Relaxed structures: monolayer GeSe on RhTe2

The learned potential PET-MAD placed the sheet on the contact. DFT then relaxed the sheet and the contact's outer planes.

The sheet on a slab of the contact (Ge6Rh8Se6Te16), relaxed in r2SCAN+rVV10:
36
Lattice="3.7683 0 0 0 13.8836 0 0 0 28.3278" pbc="T T F"
Te 1.884 1.157 7.059
Te 0 4.628 7.059
Te 1.884 8.099 7.059
Te 0 11.57 7.059
Rh 0 2.314 8.488
Rh 1.884 5.785 8.488
Rh 0 9.256 8.488
Rh 1.884 12.727 8.488
Te 0 0 9.874
Te 1.884 3.471 9.874
Te 0 6.942 9.874
Te 1.884 10.413 9.874
Te 3.755 4.756 12.515
Te 1.875 8.247 12.476
Te 1.875 1.293 12.557
Te 3.762 11.735 12.55
Rh 3.759 2.523 13.938
Rh 1.871 6 13.89
Rh 3.759 9.445 13.886
Rh 1.878 12.919 13.967
Te 1.875 3.774 15.315
Te 3.754 7.204 15.292
Te 1.875 10.627 15.307
Te 3.761 0.274 15.352
Ge 3.698 9.379 18.332
Ge 3.688 4.68 18.504
Ge 3.687 0.329 18.618
Se 1.815 7.652 18.569
Se 1.802 12.482 18.585
Se 1.803 2.97 18.838
Se 3.69 10.05 20.79
Se 3.693 5.428 20.933
Ge 1.805 11.766 21.013
Ge 1.809 7.152 21.052
Se 3.687 0.749 21.185
Ge 1.802 2.465 21.341

The sheet on a slab of the contact (Ge24Rh30Se24Te60), relaxed in r2SCAN+rVV10:
138
Lattice="7.5366 9.2557 0 -15.0732 9.2557 0 0 0 27.8291" pbc="T T F"
Te -1.842 1.44 7.069
Te 0.67 4.525 7.069
Te -3.35 5.142 7.069
Te -7.369 5.759 7.069
Te 3.182 7.61 7.069
Te -0.837 8.227 7.069
Te -4.857 8.844 7.069
Te -8.877 9.461 7.069
Te -12.896 10.078 7.069
Te 1.675 11.313 7.069
Te -2.345 11.93 7.069
Te -6.364 12.547 7.069
Te -10.384 13.164 7.069
Te -3.852 15.632 7.069
Te -7.872 16.249 7.069
Rh 0.335 2.262 8.382
Rh -3.685 2.88 8.382
Rh 2.847 5.348 8.382
Rh -1.172 5.965 8.382
Rh -5.192 6.582 8.382
Rh -9.211 7.199 8.382
Rh 5.359 8.433 8.382
Rh 1.34 9.05 8.382
Rh -2.68 9.667 8.382
Rh -6.699 10.284 8.382
Rh -10.719 10.901 8.382
Rh -0.168 12.752 8.382
Rh -4.187 13.369 8.382
Rh -8.207 13.986 8.382
Rh -5.694 17.072 8.382
Te 0 0 9.7
Te 2.512 3.085 9.7
Te -1.507 3.702 9.7
Te -5.527 4.319 9.7
Te 5.024 6.17 9.7
Te 1.005 6.787 9.7
Te -3.015 7.405 9.7
Te -7.034 8.022 9.7
Te -11.054 8.639 9.7
Te 3.517 9.873 9.7
Te -0.502 10.49 9.7
Te -4.522 11.107 9.7
Te -8.542 11.724 9.7
Te -2.01 14.192 9.7
Te -6.029 14.809 9.7
Te -2.287 11.89 12.248
Te -1.806 1.426 12.31
Te 0.689 4.501 12.336
Te -3.332 5.117 12.32
Te -7.342 5.748 12.282
Te 3.19 7.566 12.295
Te -0.844 8.167 12.28
Te -4.861 8.816 12.272
Te -8.874 9.455 12.297
Te -12.88 10.078 12.318
Te 1.727 11.274 12.276
Te -6.323 12.52 12.256
Te -10.36 13.143 12.302
Te -3.82 15.627 12.27
Te -7.847 16.234 12.285
Rh -5.178 6.537 13.636
Rh -9.185 7.148 13.625
Rh 5.371 8.374 13.618
Rh 1.33 8.981 13.598
Rh -2.679 9.602 13.584
Rh -6.684 10.233 13.609
Rh -0.126 12.696 13.606
Rh -4.132 13.317 13.578
Rh -8.161 13.933 13.606
Rh -5.663 17.017 13.623
Rh 0.344 2.197 13.685
Rh -3.668 2.81 13.66
Rh 2.876 5.291 13.657
Rh -1.162 5.909 13.666
Rh -10.704 10.848 13.661
Te -5.509 4.236 14.911
Te 1.03 6.725 14.929
Te -3.005 7.356 14.923
Te -7.012 7.959 14.917
Te -11.025 8.539 14.92
Te 3.503 9.756 14.879
Te -0.513 10.409 14.86
Te -4.508 11.044 14.865
Te -8.518 11.659 14.902
Te -1.965 14.097 14.874
Te -5.965 14.71 14.87
Te -9.989 15.346 14.908
Te -7.524 18.386 14.909
Te -1.499 3.605 14.96
Te -12.544 12.256 14.953
Ge -9 7.545 17.892
Ge -5.182 7.484 17.924
Ge -1.41 12.046 17.93
Ge -5.152 12.081 17.915
Ge -5.289 16.781 17.927
Ge -1.402 7.427 18.008
Ge 6.033 7.44 17.998
Ge -8.927 12.188 18.005
Se 0.45 1.333 18.141
Ge 2.354 3.031 18.118
Se -7.115 5.794 18.076
Ge 2.334 7.407 18.055
Se -7.081 10.411 18.107
Se -10.867 10.524 18.09
Ge 2.317 12.17 18.087
Se -3.383 15.085 18.074
Ge -1.444 3.049 18.184
Se -3.305 5.724 18.209
Se -3.291 10.33 18.181
Se 0.5 10.367 18.249
Se 4.262 10.517 18.221
Se -7.144 15.015 18.217
Se 0.467 5.686 18.348
Se 4.2 5.686 18.355
Se -8.997 8.149 20.37
Se -5.224 8.094 20.406
Se -12.753 8.179 20.39
Se -5.196 12.731 20.424
Se -1.467 12.762 20.377
Se -5.247 3.541 20.545
Se -1.431 8.078 20.483
Se 2.366 8.119 20.518
Se 6.121 8.165 20.457
Ge -10.859 9.892 20.548
Ge -3.348 14.471 20.548
Ge 0.453 0.645 20.593
Ge -7.149 5.253 20.561
Ge -7.09 9.842 20.574
Se -8.941 12.708 20.573
Se -1.449 3.541 20.713
Se 2.352 3.485 20.697
Ge -3.351 5.265 20.715
Ge -3.325 9.795 20.65
Ge 0.454 9.798 20.712
Ge 4.235 9.856 20.676
Ge -7.074 14.424 20.694
Ge -10.815 14.417 20.842
Ge 0.474 5.221 20.852
